Relaxed structures: P42/ncm AuI(001) on Pn-3m Cu2O(111)

5 cells of AuI(001) on 3 of Cu2O(111), with [110] along [10-1]; the film is strained by +3.0% and −0.9% in the plane and −0.8% along its normal. The learned potential PET-MAD placed the film on the substrate, for up to three pairs of terminations. DFT then relaxed up to 6 Å on each side of the interface, with the rest of the substrate held and the rest of the film rigid, and the same atoms of each slab alone.

The interface (30 Au, 108 Cu, 30 I and 54 O atoms), relaxed in r2SCAN+rVV10:
222
Lattice="5.996 0 0 -2.998 15.578 0 0 0 56" pbc="T T F"
O 2.999 1.243 7.586
O 0.001 6.436 7.586
O 2.999 11.629 7.586
Cu 1.519 0.443 8.24
Cu 4.517 5.636 8.24
Cu 1.519 10.828 8.24
Cu 4.487 0.474 8.256
Cu 2.973 2.923 8.252
Cu 1.489 5.667 8.256
Cu -0.025 8.116 8.252
Cu -1.509 10.86 8.256
Cu 2.973 13.308 8.252
Cu 0.066 2.376 8.469
Cu 3.064 7.569 8.469
Cu 0.066 12.761 8.469
O 2.997 4.708 8.742
O -0.001 9.9 8.742
O 2.997 15.093 8.742
O -0.016 3.453 10.031
O 2.982 8.646 10.031
O -0.016 13.838 10.031
Cu 3.002 4.97 10.581
Cu -0.008 5.177 10.61
Cu 0.005 10.162 10.581
Cu 2.99 10.37 10.61
Cu 3.002 15.355 10.581
Cu -0.008 15.562 10.61
Cu 1.473 2.617 10.703
Cu 4.5 2.603 10.697
Cu 1.502 7.796 10.697
Cu 4.471 7.809 10.703
Cu -1.496 12.989 10.697
Cu 1.473 13.002 10.703
O 2.985 1.713 11.217
O -0.013 6.906 11.217
O 2.985 12.098 11.217
O 0 0 12.415
O 2.998 5.193 12.415
O 0 10.385 12.415
Cu 0 1.731 13.027
Cu 2.998 1.731 13.027
Cu 1.499 4.327 13.027
Cu 4.497 4.327 13.027
Cu 0 6.923 13.027
Cu 2.998 6.923 13.027
Cu -1.499 9.52 13.027
Cu 1.499 9.52 13.027
Cu 0 12.116 13.027
Cu 2.998 12.116 13.027
Cu -1.499 14.713 13.027
Cu 1.499 14.713 13.027
O 0 3.462 13.639
O 2.998 8.654 13.639
O 0 13.847 13.639
O 2.998 1.731 14.863
O 0 6.923 14.863
O 2.998 12.116 14.863
Cu 1.499 0.865 15.475
Cu 4.497 0.865 15.475
Cu 0 3.462 15.475
Cu 2.998 3.462 15.475
Cu 1.499 6.058 15.475
Cu 4.497 6.058 15.475
Cu 0 8.654 15.475
Cu 2.998 8.654 15.475
Cu -1.499 11.251 15.475
Cu 1.499 11.251 15.475
Cu 0 13.847 15.475
Cu 2.998 13.847 15.475
O 0 0 16.087
O 2.998 5.193 16.087
O 0 10.385 16.087
O 0 3.462 17.311
O 2.998 8.654 17.311
O 0 13.847 17.311
Cu 0 0 17.923
Cu 2.998 0 17.923
Cu 1.499 2.596 17.923
Cu 4.497 2.596 17.923
Cu 0 5.193 17.923
Cu 2.998 5.193 17.923
Cu -1.499 7.789 17.923
Cu 1.499 7.789 17.923
Cu 0 10.385 17.923
Cu 2.998 10.385 17.923
Cu -1.499 12.982 17.923
Cu 1.499 12.982 17.923
O 2.998 1.731 18.535
O 0 6.923 18.535
O 2.998 12.116 18.535
O 0 0 19.759
O 2.998 5.193 19.759
O 0 10.385 19.759
Cu 0 1.731 20.371
Cu 2.998 1.731 20.371
Cu 1.499 4.327 20.371
Cu 4.497 4.327 20.371
Cu 0 6.923 20.371
Cu 2.998 6.923 20.371
Cu -1.499 9.52 20.371
Cu 1.499 9.52 20.371
Cu 0 12.116 20.371
Cu 2.998 12.116 20.371
Cu -1.499 14.713 20.371
Cu 1.499 14.713 20.371
O 0 3.462 20.983
O 2.998 8.654 20.983
O 0 13.847 20.983
O 2.998 1.731 22.207
O 0 6.923 22.207
O 2.998 12.116 22.207
Cu 1.499 0.865 22.819
Cu 4.497 0.865 22.819
Cu 0 3.462 22.819
Cu 2.998 3.462 22.819
Cu 1.499 6.058 22.819
Cu 4.497 6.058 22.819
Cu 0 8.654 22.819
Cu 2.998 8.654 22.819
Cu -1.499 11.251 22.819
Cu 1.499 11.251 22.819
Cu 0 13.847 22.819
Cu 2.998 13.847 22.819
O 5.994 0.001 23.417
O 2.998 5.192 23.422
O 0.001 10.386 23.41
O -0.061 3.459 24.638
O 2.937 8.657 24.635
O 0.105 13.872 24.641
Cu 3.064 0.06 25.212
Cu 4.403 2.606 25.225
Cu -0.099 5.226 25.197
Cu 2.788 5.176 25.245
Cu 4.447 7.781 25.233
Cu -0.016 10.371 25.239
Cu -1.403 12.959 25.222
Cu 1.627 12.991 25.222
Cu -2.779 15.576 25.235
Cu 1.442 2.587 25.292
Cu 1.42 7.792 25.259
Cu 3.011 10.398 25.262
O -0.07 6.926 25.922
O 3.095 12.119 25.925
O 2.946 1.751 25.97
O 2.563 5.157 27.076
O -0.035 10.368 27.074
O -2.539 15.571 27.064
Cu -0.006 1.741 27.432
Cu 2.815 6.944 27.448
Cu 1.527 9.464 27.426
Cu 0.965 4.331 27.487
Cu 4.122 4.268 27.484
Cu -1.582 9.489 27.503
Cu 0.158 12.14 27.484
Cu 1.923 14.618 27.452
Cu -0.992 14.668 27.514
Cu 3.496 1.217 27.73
Cu -0.599 6.546 27.724
Cu 3.551 12.483 27.746
O -0.45 3.362 28.094
O 2.968 8.618 28.106
O 0.477 13.789 28.133
I 4.471 0.676 30.107
I 4.403 6.583 30.131
I -1.76 12.968 30.195
I 1.604 3.628 30.433
I 1.227 9.874 30.468
Au -1.957 14.563 32.348
Au 1.038 14.759 32.305
Au 4.384 2.111 32.361
Au 4.605 5.156 32.388
Au 4.396 8.086 32.369
Au 1.378 8.166 32.437
Au -1.929 11.514 32.402
Au 1.094 11.573 32.435
Au 1.403 1.991 32.461
Au 1.569 5.203 32.514
I -1.743 9.802 34.377
I 4.379 3.619 34.53
I 1.145 13.208 34.46
I 1.201 0.442 34.561
I 1.369 6.724 34.643
I 4.281 0.518 37.224
I 1.283 3.634 37.224
I 4.281 6.749 37.224
I 1.283 9.865 37.224
I -1.715 12.981 37.224
Au 2.779 0.533 39.372
Au 5.775 0.527 39.379
Au -0.219 3.648 39.372
Au 2.777 3.643 39.379
Au -0.221 6.758 39.379
Au 2.779 6.764 39.372
Au -0.219 9.88 39.372
Au 2.777 9.874 39.379
Au -0.221 12.989 39.379
Au 2.779 12.995 39.372
I 1.282 0.532 41.526
I 4.28 3.648 41.526
I 1.282 6.763 41.526
I -1.716 9.879 41.526
I 1.282 12.994 41.526
I 4.274 0.532 44.212
I 1.276 3.647 44.212
I 4.274 6.763 44.212
I 1.276 9.878 44.212
I -1.722 12.994 44.212
Au 1.273 2.08 46.328
Au 4.272 2.099 46.325
Au 1.274 5.214 46.325
Au 4.271 5.196 46.328
Au 1.273 8.312 46.328
Au 4.272 8.33 46.325
Au -1.725 11.427 46.328
Au 1.274 11.446 46.325
Au 1.273 14.543 46.328
Au -1.724 14.561 46.325
I 1.27 0.533 48.459
I 4.268 3.649 48.459
I 1.27 6.765 48.459
I -1.728 9.88 48.459
I 1.27 12.996 48.459

The strained slab of P42/ncm AuI(001) alone (30 Au and 30 I atoms), relaxed in r2SCAN+rVV10:
60
Lattice="5.996 0 0 -2.998 15.578 0 0 0 32" pbc="T T F"
I 4.251 0.524 6.929
I 1.256 3.643 6.928
I 4.253 6.752 6.928
I 1.254 9.871 6.93
I -1.746 12.99 6.93
Au 1.26 2.094 9.048
Au 4.258 2.073 9.049
Au 1.261 5.19 9.049
Au 4.258 5.206 9.05
Au 1.26 8.321 9.048
Au 4.258 8.301 9.048
Au -1.74 11.439 9.048
Au 1.258 11.42 9.049
Au -1.739 14.54 9.049
Au 1.258 14.554 9.05
I -1.733 9.87 11.148
I 1.266 0.529 11.15
I 4.264 3.638 11.151
I 1.268 6.757 11.151
I 1.263 12.987 11.151
I 4.273 0.535 13.85
I 1.275 3.65 13.85
I 4.273 6.766 13.85
I 1.275 9.882 13.85
I -1.723 12.997 13.85
Au 2.771 0.549 15.998
Au 5.767 0.544 16.005
Au -0.227 3.665 15.998
Au 2.769 3.659 16.005
Au -0.229 6.775 16.005
Au 2.771 6.781 15.998
Au -0.227 9.896 15.998
Au 2.769 9.89 16.005
Au -0.229 13.006 16.005
Au 2.771 13.012 15.998
I 1.274 0.549 18.151
I 4.272 3.664 18.151
I 1.274 6.78 18.151
I -1.724 9.896 18.151
I 1.274 13.011 18.151
I 4.266 0.548 20.837
I 1.268 3.664 20.837
I 4.266 6.779 20.837
I 1.268 9.895 20.837
I -1.73 13.011 20.837
Au 1.265 2.097 22.953
Au 4.265 2.116 22.95
Au 1.267 5.231 22.95
Au 4.263 5.213 22.953
Au 1.265 8.328 22.953
Au 4.265 8.347 22.95
Au -1.733 11.444 22.953
Au 1.267 11.462 22.95
Au -1.731 14.578 22.95
Au 1.265 14.56 22.953
I 1.262 0.55 25.084
I 4.26 3.666 25.084
I 1.262 6.781 25.084
I -1.736 9.897 25.084
I 1.262 13.012 25.084
